Relaxed structures from a DFT study of SiH3Cl adsorbed on Si-terminated C54-TiSi2(111) precovered with 8.8 Si per nm²

They can include metastable forms and reference structures, such as a clean host or a free molecule. Learned potentials proposed many of the starting structures, and made any amorphous part.

A slab (ClH3Si61Ti24), relaxed in rev-vdW-DF2 with the first 30 atoms held:
89
Lattice="11.8869 0 0 -3.2621 11.4608 0 0 0 25" pbc="T T F"
Si 0.07 2.651 6
Si 6.014 2.651 6
Si 2.945 6.471 6
Si 8.889 6.471 6
Si -0.123 10.292 6
Si 5.82 10.292 6
Si 3.042 1.896 6.934
Si 8.986 1.896 6.934
Si -0.026 5.716 6.934
Si 5.917 5.716 6.934
Si 2.849 9.536 6.934
Si 8.792 9.536 6.934
Ti 5.072 0.384 7.256
Ti 11.016 0.384 7.256
Ti 2.004 4.204 7.256
Ti 7.947 4.204 7.256
Ti -1.065 8.024 7.256
Ti 4.879 8.024 7.256
Ti -0.968 3.448 8.19
Ti 4.975 3.448 8.19
Ti 1.907 7.269 8.19
Ti 7.85 7.269 8.19
Ti -1.162 11.089 8.19
Ti 4.782 11.089 8.19
Si 1.062 1.936 8.512
Si 7.005 1.936 8.512
Si 3.937 5.757 8.512
Si 9.88 5.757 8.512
Si 0.868 9.577 8.512
Si 6.812 9.577 8.512
Si 4.015 1.183 9.428
Si 9.96 1.183 9.428
Si 0.948 5.004 9.427
Si 6.891 5.004 9.427
Si -2.121 8.825 9.427
Si 3.823 8.825 9.427
Si 2.914 3.442 9.702
Si 8.857 3.442 9.701
Si -0.154 7.261 9.701
Si 5.789 7.262 9.702
Si 2.72 11.083 9.702
Si 8.665 11.082 9.704
Si -0.038 2.656 10.683
Si 5.904 2.654 10.684
Si 2.836 6.475 10.684
Si 8.777 6.474 10.682
Si -0.235 10.295 10.684
Si 5.711 10.296 10.685
Ti 2.023 1.16 10.993
Ti 7.968 1.16 10.992
Ti -1.045 4.981 10.989
Ti 4.899 4.979 10.991
Ti 1.83 8.8 10.989
Ti 7.773 8.8 10.991
Ti 4.93 0.385 11.932
Ti 10.875 0.386 11.933
Ti 1.864 4.205 11.933
Ti 7.806 4.205 11.931
Ti -1.203 8.025 11.928
Ti 4.739 8.026 11.932
Si 3.924 2.741 12.172
Si 9.868 2.745 12.168
Si 0.856 6.562 12.171
Si 6.799 6.563 12.174
Si -2.214 10.382 12.178
Si 3.729 10.383 12.171
Si 0.954 1.893 13.205
Si 6.899 1.893 13.2
Si 3.833 5.716 13.202
Si 9.775 5.719 13.2
Si 0.761 9.534 13.196
Si 6.707 9.537 13.202
Si 2.862 0.42 13.572
Si 8.811 0.425 13.574
Si -0.205 4.246 13.565
Si 5.74 4.241 13.567
Si 2.671 8.064 13.566
Si 8.619 8.065 13.562
Si 4.801 1.962 14.342
Si 10.739 1.971 14.339
Si 1.733 5.784 14.342
Si 7.677 5.778 14.342
Si -1.332 9.601 14.349
Si 4.604 9.608 14.34
H 6.375 8.088 16.688
Cl 7.678 10.687 16.785
H 8.8 8.017 17.049
Si 7.529 8.706 17.395
H 7.311 8.706 18.865

A slab (ClH3Si61Ti24), relaxed in rev-vdW-DF2 with the first 30 atoms held:
89
Lattice="11.8869 0 0 -3.2621 11.4608 0 0 0 25" pbc="T T F"
Si 0.07 2.651 6
Si 6.014 2.651 6
Si 2.945 6.471 6
Si 8.889 6.471 6
Si -0.123 10.292 6
Si 5.82 10.292 6
Si 3.042 1.896 6.934
Si 8.986 1.896 6.934
Si -0.026 5.716 6.934
Si 5.917 5.716 6.934
Si 2.849 9.536 6.934
Si 8.792 9.536 6.934
Ti 5.072 0.384 7.256
Ti 11.016 0.384 7.256
Ti 2.004 4.204 7.256
Ti 7.947 4.204 7.256
Ti -1.065 8.024 7.256
Ti 4.879 8.024 7.256
Ti -0.968 3.448 8.19
Ti 4.975 3.448 8.19
Ti 1.907 7.269 8.19
Ti 7.85 7.269 8.19
Ti -1.162 11.089 8.19
Ti 4.782 11.089 8.19
Si 1.062 1.936 8.512
Si 7.005 1.936 8.512
Si 3.937 5.757 8.512
Si 9.88 5.757 8.512
Si 0.868 9.577 8.512
Si 6.812 9.577 8.512
Si 4.016 1.184 9.427
Si 9.96 1.183 9.428
Si 0.947 5.004 9.428
Si 6.891 5.003 9.428
Si -2.121 8.824 9.427
Si 3.823 8.824 9.428
Si 2.914 3.442 9.703
Si 8.858 3.442 9.702
Si -0.155 7.262 9.701
Si 5.79 7.262 9.702
Si 2.721 11.082 9.701
Si 8.664 11.082 9.702
Si -0.04 2.655 10.685
Si 5.903 2.654 10.684
Si 2.836 6.476 10.684
Si 8.778 6.474 10.684
Si -0.234 10.295 10.683
Si 5.71 10.295 10.684
Ti 2.023 1.159 10.988
Ti 7.967 1.16 10.99
Ti -1.045 4.98 10.992
Ti 4.898 4.98 10.991
Ti 1.83 8.801 10.989
Ti 7.773 8.8 10.991
Ti 4.934 0.385 11.929
Ti 10.876 0.385 11.932
Ti 1.864 4.207 11.934
Ti 7.806 4.205 11.931
Ti -1.206 8.025 11.932
Ti 4.739 8.025 11.932
Si 3.922 2.741 12.175
Si 9.867 2.742 12.176
Si 0.855 6.565 12.166
Si 6.798 6.561 12.175
Si -2.214 10.383 12.174
Si 3.731 10.383 12.172
Si 0.959 1.894 13.198
Si 6.903 1.895 13.2
Si 3.831 5.711 13.205
Si 9.77 5.713 13.201
Si 0.762 9.535 13.199
Si 6.706 9.534 13.201
Si 2.869 0.422 13.563
Si 8.809 0.423 13.568
Si -0.204 4.245 13.568
Si 5.741 4.244 13.57
Si 2.674 8.068 13.567
Si 8.615 8.063 13.568
Si 4.807 1.956 14.34
Si 10.749 1.963 14.347
Si 1.725 5.798 14.334
Si 7.673 5.783 14.348
Si -1.335 9.605 14.344
Si 4.609 9.604 14.345
H 1.993 3.098 15.916
Si 2.559 3.203 17.29
Cl 4.067 4.625 17.27
H 3.143 1.901 17.709
H 1.514 3.654 18.246

A slab (ClH3Si61Ti24), relaxed in rev-vdW-DF2 with the first 30 atoms held:
89
Lattice="11.8869 0 0 -3.2621 11.4608 0 0 0 25" pbc="T T F"
Si 0.07 2.651 6
Si 6.014 2.651 6
Si 2.945 6.471 6
Si 8.889 6.471 6
Si -0.123 10.292 6
Si 5.82 10.292 6
Si 3.042 1.896 6.934
Si 8.986 1.896 6.934
Si -0.026 5.716 6.934
Si 5.917 5.716 6.934
Si 2.849 9.536 6.934
Si 8.792 9.536 6.934
Ti 5.072 0.384 7.256
Ti 11.016 0.384 7.256
Ti 2.004 4.204 7.256
Ti 7.947 4.204 7.256
Ti -1.065 8.024 7.256
Ti 4.879 8.024 7.256
Ti -0.968 3.448 8.19
Ti 4.975 3.448 8.19
Ti 1.907 7.269 8.19
Ti 7.85 7.269 8.19
Ti -1.162 11.089 8.19
Ti 4.782 11.089 8.19
Si 1.062 1.936 8.512
Si 7.005 1.936 8.512
Si 3.937 5.757 8.512
Si 9.88 5.757 8.512
Si 0.868 9.577 8.512
Si 6.812 9.577 8.512
Si 4.017 1.183 9.427
Si 9.959 1.184 9.428
Si 0.948 5.004 9.428
Si 6.89 5.003 9.428
Si -2.121 8.824 9.427
Si 3.823 8.824 9.428
Si 2.915 3.442 9.703
Si 8.857 3.442 9.702
Si -0.155 7.262 9.701
Si 5.79 7.262 9.702
Si 2.721 11.082 9.701
Si 8.664 11.082 9.702
Si -0.039 2.655 10.684
Si 5.901 2.653 10.685
Si 2.836 6.476 10.685
Si 8.778 6.474 10.684
Si -0.234 10.294 10.682
Si 5.71 10.295 10.684
Ti 2.023 1.158 10.988
Ti 7.967 1.16 10.991
Ti -1.045 4.98 10.991
Ti 4.898 4.979 10.993
Ti 1.83 8.801 10.989
Ti 7.773 8.8 10.991
Ti 4.932 0.383 11.929
Ti 10.876 0.385 11.932
Ti 1.863 4.207 11.932
Ti 7.806 4.205 11.933
Ti -1.206 8.026 11.93
Ti 4.739 8.026 11.932
Si 3.92 2.74 12.179
Si 9.868 2.743 12.173
Si 0.854 6.565 12.169
Si 6.798 6.562 12.174
Si -2.213 10.383 12.172
Si 3.73 10.383 12.172
Si 0.959 1.893 13.199
Si 6.899 1.892 13.201
Si 3.829 5.713 13.204
Si 9.773 5.715 13.201
Si 0.76 9.535 13.198
Si 6.706 9.534 13.201
Si 2.868 0.421 13.568
Si 8.81 0.422 13.569
Si -0.204 4.245 13.564
Si 5.739 4.241 13.57
Si 2.672 8.069 13.564
Si 8.617 8.065 13.57
Si 4.804 1.954 14.348
Si 10.746 1.96 14.341
Si 1.728 5.795 14.341
Si 7.676 5.784 14.345
Si -1.336 9.605 14.344
Si 4.609 9.605 14.345
H 2.222 3.161 15.814
Si 1.679 2.854 17.167
Cl 1.455 0.799 17.308
H 0.347 3.49 17.348
H 2.631 3.296 18.22

A slab (ClH3Si61Ti24), relaxed in rev-vdW-DF2 with the first 30 atoms held:
89
Lattice="11.8869 0 0 -3.2621 11.4608 0 0 0 25" pbc="T T F"
Si 0.07 2.651 6
Si 6.014 2.651 6
Si 2.945 6.471 6
Si 8.889 6.471 6
Si -0.123 10.292 6
Si 5.82 10.292 6
Si 3.042 1.896 6.934
Si 8.986 1.896 6.934
Si -0.026 5.716 6.934
Si 5.917 5.716 6.934
Si 2.849 9.536 6.934
Si 8.792 9.536 6.934
Ti 5.072 0.384 7.256
Ti 11.016 0.384 7.256
Ti 2.004 4.204 7.256
Ti 7.947 4.204 7.256
Ti -1.065 8.024 7.256
Ti 4.879 8.024 7.256
Ti -0.968 3.448 8.19
Ti 4.975 3.448 8.19
Ti 1.907 7.269 8.19
Ti 7.85 7.269 8.19
Ti -1.162 11.089 8.19
Ti 4.782 11.089 8.19
Si 1.062 1.936 8.512
Si 7.005 1.936 8.512
Si 3.937 5.757 8.512
Si 9.88 5.757 8.512
Si 0.868 9.577 8.512
Si 6.812 9.577 8.512
Si 4.016 1.184 9.427
Si 9.96 1.183 9.428
Si 0.947 5.004 9.428
Si 6.892 5.003 9.427
Si -2.122 8.824 9.428
Si 3.823 8.824 9.428
Si 2.914 3.442 9.702
Si 8.858 3.441 9.701
Si -0.155 7.262 9.702
Si 5.79 7.262 9.703
Si 2.72 11.082 9.701
Si 8.665 11.082 9.702
Si -0.04 2.655 10.684
Si 5.903 2.654 10.682
Si 2.836 6.475 10.684
Si 8.776 6.474 10.685
Si -0.234 10.295 10.684
Si 5.711 10.296 10.684
Ti 2.023 1.16 10.991
Ti 7.967 1.161 10.989
Ti -1.045 4.98 10.991
Ti 4.898 4.979 10.988
Ti 1.83 8.801 10.991
Ti 7.773 8.8 10.993
Ti 4.931 0.386 11.931
Ti 10.876 0.385 11.932
Ti 1.864 4.206 11.932
Ti 7.806 4.204 11.929
Ti -1.206 8.025 11.933
Ti 4.738 8.027 11.932
Si 3.924 2.743 12.173
Si 9.867 2.743 12.172
Si 0.856 6.564 12.172
Si 6.795 6.56 12.179
Si -2.213 10.383 12.174
Si 3.729 10.385 12.169
Si 0.956 1.894 13.201
Si 6.897 1.895 13.198
Si 3.834 5.713 13.199
Si 9.774 5.712 13.201
Si 0.761 9.535 13.201
Si 6.704 9.534 13.204
Si 2.867 0.425 13.57
Si 8.809 0.428 13.564
Si -0.203 4.242 13.569
Si 5.742 4.242 13.568
Si 2.671 8.065 13.564
Si 8.614 8.061 13.57
Si 4.801 1.965 14.344
Si 10.746 1.964 14.345
Si 1.733 5.78 14.34
Si 7.679 5.775 14.348
Si -1.336 9.604 14.345
Si 4.603 9.616 14.341
H 5.102 6.982 15.821
Si 4.54 6.684 17.168
Cl 4.303 4.63 17.312
H 3.209 7.327 17.329
H 5.481 7.124 18.232
